Relaxed structures from a DFT study of the etch step (*N)2(*NH)Si(OH) + HCl(g) → (*N)2SiCl(OH)···*NH2 (HCl adding across the Si-N back bond (to *NH)) on β-Si3N4(0001) with 6.0 NH2 and 6.0 NH per nm²

They can include metastable forms, forms that only their symmetry keeps from distorting, and reference structures, such as a clean host or a free molecule. Many lattices were held, and may come from another functional. Learned potentials proposed many of the starting structures, and made any amorphous part.

A slab (1 Cl, 45 H, 68 N, 1 O and 45 Si atoms), relaxed in r2SCAN+rVV10 with the first 60 atoms held:
160
Lattice="13.1581 0 0 -6.5791 11.3953 0 0 0 25" pbc="T T F"
H 10.907 0.976 6
H 6.859 1.361 6
H 1.971 1.461 6
H 4.328 4.775 6
H 0.28 5.159 6
H 8.55 5.26 6
H -2.251 8.573 6
H 6.859 8.958 6
H 1.971 9.058 6
H 4.546 1.866 6.36
H -0.657 2.727 6.36
H 9.269 3.005 6.359
H -2.033 5.664 6.36
H 5.922 6.525 6.36
H 2.689 6.803 6.359
H 4.546 9.463 6.36
H -0.657 10.323 6.36
H -3.89 10.602 6.359
N 8.772 0 7.197
Si 10.487 0.212 7.197
Si 7.731 1.379 7.197
Si 1.52 2.207 7.197
N -0.203 2.392 7.197
N 4.609 2.426 7.197
N 8.752 2.779 7.197
N 2.193 3.798 7.197
Si 3.908 4.011 7.197
Si 1.152 5.177 7.197
Si 8.099 6.006 7.197
N -1.97 6.225 7.197
N 6.376 6.191 7.197
N 2.173 6.577 7.197
N -4.386 7.597 7.197
Si -2.672 7.809 7.197
Si 7.731 8.975 7.197
Si 1.52 9.804 7.197
N -0.203 9.989 7.197
N 4.609 10.023 7.197
N -4.406 10.375 7.197
N 4.386 0 8.649
N 10.985 1.02 8.649
N 1.97 1.372 8.649
N 6.783 1.406 8.649
Si 5.059 1.591 8.649
Si -1.152 2.42 8.649
Si 9.251 3.586 8.649
N -2.193 3.799 8.649
N 4.406 4.818 8.649
N 0.203 5.205 8.649
N 8.549 5.171 8.649
Si -1.52 5.389 8.649
Si 5.427 6.218 8.649
Si 2.672 7.384 8.649
N 4.386 7.597 8.649
N -2.173 8.617 8.649
N 1.97 8.969 8.649
N 6.782 9.003 8.649
Si 5.059 9.188 8.649
Si -1.152 10.017 8.649
Si -3.908 11.183 8.649
N 8.773 0.005 10.125
Si 10.491 0.197 10.104
Si 7.737 1.393 10.102
Si 1.515 2.212 10.09
N -0.22 2.396 10.114
N 4.61 2.414 10.091
N 8.767 2.794 10.099
N 2.193 3.797 10.118
Si 3.913 4.003 10.1
Si 1.158 5.187 10.107
Si 8.083 6.003 10.104
N -1.96 6.207 10.098
N 6.36 6.189 10.095
N 2.177 6.589 10.09
N 8.769 7.593 10.127
Si -2.669 7.793 10.1
Si 7.736 8.981 10.103
Si 1.506 9.807 10.101
N -0.219 9.989 10.092
N 4.621 10.015 10.093
N -4.398 10.382 10.09
N 1.96 1.367 11.527
N 6.783 1.422 11.545
Si -1.204 2.408 11.534
Si 2.673 7.406 11.545
N -2.186 8.605 11.549
N 1.952 8.973 11.545
Si -3.899 11.184 11.544
N 10.99 0.995 11.576
Si 5.068 1.591 11.551
Si 9.232 3.604 11.571
N 4.401 4.81 11.55
N 0.218 5.178 11.563
N 8.533 5.178 11.559
Si -1.494 5.393 11.567
Si 5.414 6.209 11.557
N 4.391 7.605 11.637
N 6.797 9.03 11.558
Si 5.076 9.19 11.558
Si -1.165 9.998 11.551
N -2.19 11.394 11.644
N -2.188 3.797 11.684
N 4.536 2.471 12.916
N 8.727 2.72 12.937
N 6.418 6.21 12.937
N -2.02 6.262 12.93
N 2.173 6.537 12.91
N -0.175 9.985 12.936
N 4.571 10.068 12.933
Si 10.425 0.215 13.046
Si 7.699 1.356 13.014
N -0.145 2.224 13.025
Si 1.686 2.207 13.005
Si 3.885 4.052 13.023
Si 8.113 6.01 13.03
Si -2.689 7.825 13.018
Si 7.713 8.962 13.03
Si 1.519 9.779 13.019
N -4.397 10.334 12.955
N 2.168 3.81 13.139
Si 1.132 5.202 13.061
N 2.148 11.376 13.139
N 8.763 7.605 13.173
H -0.316 1.258 13.329
H 9.471 2.679 13.637
H -2.375 5.631 13.649
H 6.058 6.853 13.644
H -3.591 10.182 13.575
H -0.518 10.654 13.627
H 4.285 1.856 13.687
H 2.869 6.568 13.654
H 4.228 9.431 13.653
H -0.445 2.758 13.882
H 2.025 0.369 14.117
O 2.155 1.327 14.279
N 6.702 1.285 14.42
N 4.292 4.919 14.44
N 8.682 5.19 14.427
N -2.268 8.74 14.417
N 6.723 8.912 14.437
N 2.085 8.971 14.428
N 10.754 1.079 14.472
N 0.262 5.266 14.495
H 6.12 2.081 14.641
H 8.39 4.241 14.605
H 5.261 5.107 14.649
H -0.48 5.937 14.61
H 1.736 8.046 14.641
H -1.288 8.932 14.575
H 6.106 9.693 14.615
H 11.58 1.469 14.948
H 0.182 4.479 15.149
H 10.045 0.947 15.181
H 7.166 0.944 15.253
H 3.758 4.68 15.266
H 8.742 5.731 15.278
H -2.721 8.442 15.272
H 7.23 8.672 15.28
H 2.134 9.541 15.263
Cl -0.359 2.665 16.105

A slab (1 Cl, 45 H, 68 N, 1 O and 45 Si atoms), relaxed in r2SCAN+rVV10 with the first 60 atoms held:
160
Lattice="13.1581 0 0 -6.5791 11.3953 0 0 0 25" pbc="T T F"
H 10.907 0.976 6
H 6.859 1.361 6
H 1.971 1.461 6
H 4.328 4.775 6
H 0.28 5.159 6
H 8.55 5.26 6
H -2.251 8.573 6
H 6.859 8.958 6
H 1.971 9.058 6
H 4.546 1.866 6.36
H -0.657 2.727 6.36
H 9.269 3.005 6.359
H -2.033 5.664 6.36
H 5.922 6.525 6.36
H 2.689 6.803 6.359
H 4.546 9.463 6.36
H -0.657 10.323 6.36
H -3.89 10.602 6.359
N 8.772 0 7.197
Si 10.487 0.212 7.197
Si 7.731 1.379 7.197
Si 1.52 2.207 7.197
N -0.203 2.392 7.197
N 4.609 2.426 7.197
N 8.752 2.779 7.197
N 2.193 3.798 7.197
Si 3.908 4.011 7.197
Si 1.152 5.177 7.197
Si 8.099 6.006 7.197
N -1.97 6.225 7.197
N 6.376 6.191 7.197
N 2.173 6.577 7.197
N -4.386 7.597 7.197
Si -2.672 7.809 7.197
Si 7.731 8.975 7.197
Si 1.52 9.804 7.197
N -0.203 9.989 7.197
N 4.609 10.023 7.197
N -4.406 10.375 7.197
N 4.386 0 8.649
N 10.985 1.02 8.649
N 1.97 1.372 8.649
N 6.783 1.406 8.649
Si 5.059 1.591 8.649
Si -1.152 2.42 8.649
Si 9.251 3.586 8.649
N -2.193 3.799 8.649
N 4.406 4.818 8.649
N 0.203 5.205 8.649
N 8.549 5.171 8.649
Si -1.52 5.389 8.649
Si 5.427 6.218 8.649
Si 2.672 7.384 8.649
N 4.386 7.597 8.649
N -2.173 8.617 8.649
N 1.97 8.969 8.649
N 6.782 9.003 8.649
Si 5.059 9.188 8.649
Si -1.152 10.017 8.649
Si -3.908 11.183 8.649
N 8.773 0 10.129
Si 10.494 0.2 10.102
Si 7.74 1.391 10.102
Si 1.503 2.212 10.088
N -0.221 2.393 10.094
N 4.617 2.413 10.095
N 8.758 2.795 10.096
N 2.192 3.799 10.127
Si 3.914 4 10.103
Si 1.159 5.191 10.103
Si 8.084 6.006 10.102
N -1.96 6.213 10.096
N 6.359 6.191 10.096
N 2.182 6.591 10.095
N -4.387 7.597 10.131
Si -2.666 7.797 10.101
Si 7.737 8.986 10.102
Si 1.508 9.804 10.102
N -0.217 9.988 10.092
N 4.619 10.01 10.094
N -4.393 10.384 10.096
N 1.95 1.37 11.532
Si -3.903 11.199 11.548
N 4.391 0 11.647
N 10.99 1.002 11.556
N 6.797 1.418 11.555
Si 5.08 1.588 11.554
Si -1.168 2.409 11.555
Si 9.244 3.607 11.558
N -2.194 3.801 11.648
N 4.41 4.799 11.559
N 0.217 5.217 11.557
N 8.533 5.182 11.558
Si -1.501 5.386 11.558
Si 5.415 6.205 11.559
Si 2.668 7.399 11.559
N 4.388 7.598 11.647
N -2.173 8.606 11.554
N 1.953 8.973 11.556
N 6.799 9.036 11.562
Si 5.074 9.187 11.559
Si -1.157 10.004 11.554
N -0.158 2.416 12.936
N 4.561 2.453 12.933
N 8.749 2.731 12.939
N 6.423 6.225 12.937
N -2.008 6.255 12.94
N 2.172 6.521 12.938
N -0.155 10.017 12.936
N 4.559 10.052 12.938
Si 10.476 0.23 13.023
Si 7.724 1.366 13.021
Si 1.531 2.229 12.967
Si 3.898 4.028 13.028
Si 1.141 5.161 13.027
Si 8.118 6.021 13.019
Si -2.675 7.822 13.016
Si 7.721 8.974 13.029
Si 1.54 9.806 13.02
N -4.393 10.359 12.98
N 8.77 0.002 13.181
N 2.192 3.791 13.163
N -4.383 7.616 13.174
H 9.507 2.684 13.622
H -0.484 3.107 13.615
H -2.413 5.624 13.633
H 2.922 6.478 13.63
H 6.074 6.888 13.629
H 4.14 9.418 13.621
H -3.57 10.179 13.57
H -0.494 10.699 13.616
H 4.253 1.825 13.669
H 1.924 0.365 14.088
O 2.014 1.335 14.283
N 10.91 1.138 14.424
N 6.724 1.296 14.429
N 4.316 4.915 14.44
N 0.159 5.055 14.434
N 8.686 5.195 14.424
N -2.249 8.749 14.411
N 6.719 8.905 14.429
N 2.101 8.975 14.424
H 11.886 1.351 14.574
H 6.111 2.079 14.611
H 8.378 4.24 14.556
H 5.291 5.125 14.6
H -0.496 5.794 14.64
H 1.795 8.022 14.567
H -1.27 8.957 14.552
H 6.044 9.647 14.554
H 10.462 0.841 15.281
H 7.215 1.023 15.271
H 3.857 4.584 15.283
H 0.627 4.709 15.264
H 8.616 5.724 15.283
H -2.693 8.451 15.27
H 7.214 8.711 15.29
H 2.066 9.51 15.282
H 2.117 2.083 15.646
Cl 2.213 2.87 16.74

A slab (1 Cl, 45 H, 68 N, 1 O and 45 Si atoms), relaxed in r2SCAN+rVV10 with the first 60 atoms held:
160
Lattice="13.1581 0 0 -6.5791 11.3953 0 0 0 25" pbc="T T F"
H 10.907 0.976 6
H 6.859 1.361 6
H 1.971 1.461 6
H 4.328 4.775 6
H 0.28 5.159 6
H 8.55 5.26 6
H -2.251 8.573 6
H 6.859 8.958 6
H 1.971 9.058 6
H 4.546 1.866 6.36
H -0.657 2.727 6.36
H 9.269 3.005 6.359
H -2.033 5.664 6.36
H 5.922 6.525 6.36
H 2.689 6.803 6.359
H 4.546 9.463 6.36
H -0.657 10.323 6.36
H -3.89 10.602 6.359
N 8.772 0 7.197
Si 10.487 0.212 7.197
Si 7.731 1.379 7.197
Si 1.52 2.207 7.197
N -0.203 2.392 7.197
N 4.609 2.426 7.197
N 8.752 2.779 7.197
N 2.193 3.798 7.197
Si 3.908 4.011 7.197
Si 1.152 5.177 7.197
Si 8.099 6.006 7.197
N -1.97 6.225 7.197
N 6.376 6.191 7.197
N 2.173 6.577 7.197
N -4.386 7.597 7.197
Si -2.672 7.809 7.197
Si 7.731 8.975 7.197
Si 1.52 9.804 7.197
N -0.203 9.989 7.197
N 4.609 10.023 7.197
N -4.406 10.375 7.197
N 4.386 0 8.649
N 10.985 1.02 8.649
N 1.97 1.372 8.649
N 6.783 1.406 8.649
Si 5.059 1.591 8.649
Si -1.152 2.42 8.649
Si 9.251 3.586 8.649
N -2.193 3.799 8.649
N 4.406 4.818 8.649
N 0.203 5.205 8.649
N 8.549 5.171 8.649
Si -1.52 5.389 8.649
Si 5.427 6.218 8.649
Si 2.672 7.384 8.649
N 4.386 7.597 8.649
N -2.173 8.617 8.649
N 1.97 8.969 8.649
N 6.782 9.003 8.649
Si 5.059 9.188 8.649
Si -1.152 10.017 8.649
Si -3.908 11.183 8.649
N 8.773 0.001 10.13
Si 10.493 0.201 10.103
Si 7.74 1.392 10.102
Si 1.503 2.212 10.088
N -0.221 2.392 10.094
N 4.617 2.414 10.095
N 8.758 2.796 10.096
N 2.192 3.799 10.13
Si 3.914 4 10.104
Si 1.158 5.191 10.104
Si 8.083 6.005 10.102
N -1.959 6.213 10.096
N 6.358 6.19 10.097
N 2.183 6.591 10.095
N 8.77 7.596 10.131
Si -2.666 7.796 10.1
Si 7.736 8.985 10.103
Si 1.509 9.805 10.102
N -0.217 9.988 10.092
N 4.619 10.01 10.094
N -4.393 10.383 10.095
N 1.953 1.37 11.531
Si -3.9 11.198 11.543
N 4.392 0 11.646
N 10.988 1.003 11.556
N 6.796 1.42 11.555
Si 5.08 1.588 11.554
Si -1.169 2.408 11.556
Si 9.244 3.607 11.559
N -2.194 3.8 11.649
N 4.409 4.798 11.561
N 0.219 5.216 11.558
N 8.532 5.182 11.558
Si -1.499 5.385 11.558
Si 5.414 6.206 11.56
Si 2.667 7.399 11.559
N 4.387 7.598 11.649
N -2.175 8.607 11.553
N 1.954 8.973 11.555
N 6.799 9.036 11.562
Si 5.073 9.188 11.56
Si -1.156 10.004 11.553
N -0.157 2.41 12.935
N 4.555 2.451 12.933
N 8.749 2.732 12.94
N 6.423 6.226 12.939
N -2.012 6.257 12.936
N 2.169 6.519 12.936
N -0.154 10.017 12.935
N 4.563 10.055 12.939
Si 10.479 0.234 13.028
Si 7.726 1.365 13.019
Si 1.531 2.227 12.965
Si 3.894 4.026 13.029
Si 1.136 5.161 13.035
Si 8.118 6.021 13.02
Si -2.677 7.823 13.014
Si 7.719 8.975 13.029
Si 1.541 9.806 13.02
N -4.39 10.358 12.977
N 8.771 0.002 13.178
N 2.189 3.788 13.182
N -4.385 7.618 13.174
H 9.512 2.677 13.618
H -0.499 3.076 13.63
H -2.41 5.625 13.631
H 2.913 6.491 13.634
H 6.076 6.895 13.628
H 4.15 9.422 13.626
H -3.565 10.172 13.563
H -0.493 10.699 13.615
H 4.245 1.821 13.667
H 1.919 0.331 14.011
O 2.008 1.297 14.269
N 10.891 1.141 14.431
N 6.723 1.296 14.426
N 4.326 4.916 14.436
N 0.154 5.077 14.432
N 8.687 5.197 14.424
N -2.251 8.75 14.408
N 6.722 8.913 14.432
N 2.1 8.974 14.423
H -1.271 8.959 14.55
H 11.855 1.36 14.645
H 6.11 2.081 14.601
H 8.391 4.239 14.555
H 5.302 5.13 14.589
H -0.516 5.797 14.648
H 1.78 8.027 14.575
H 6.054 9.661 14.562
H 0.504 4.592 15.248
H 10.397 0.873 15.272
H 7.216 1.031 15.27
H 3.861 4.628 15.287
H 8.625 5.726 15.284
H -2.695 8.455 15.268
H 7.224 8.722 15.291
H 2.081 9.514 15.278
H 1.296 1.68 15.508
Cl 0.573 2.139 16.59
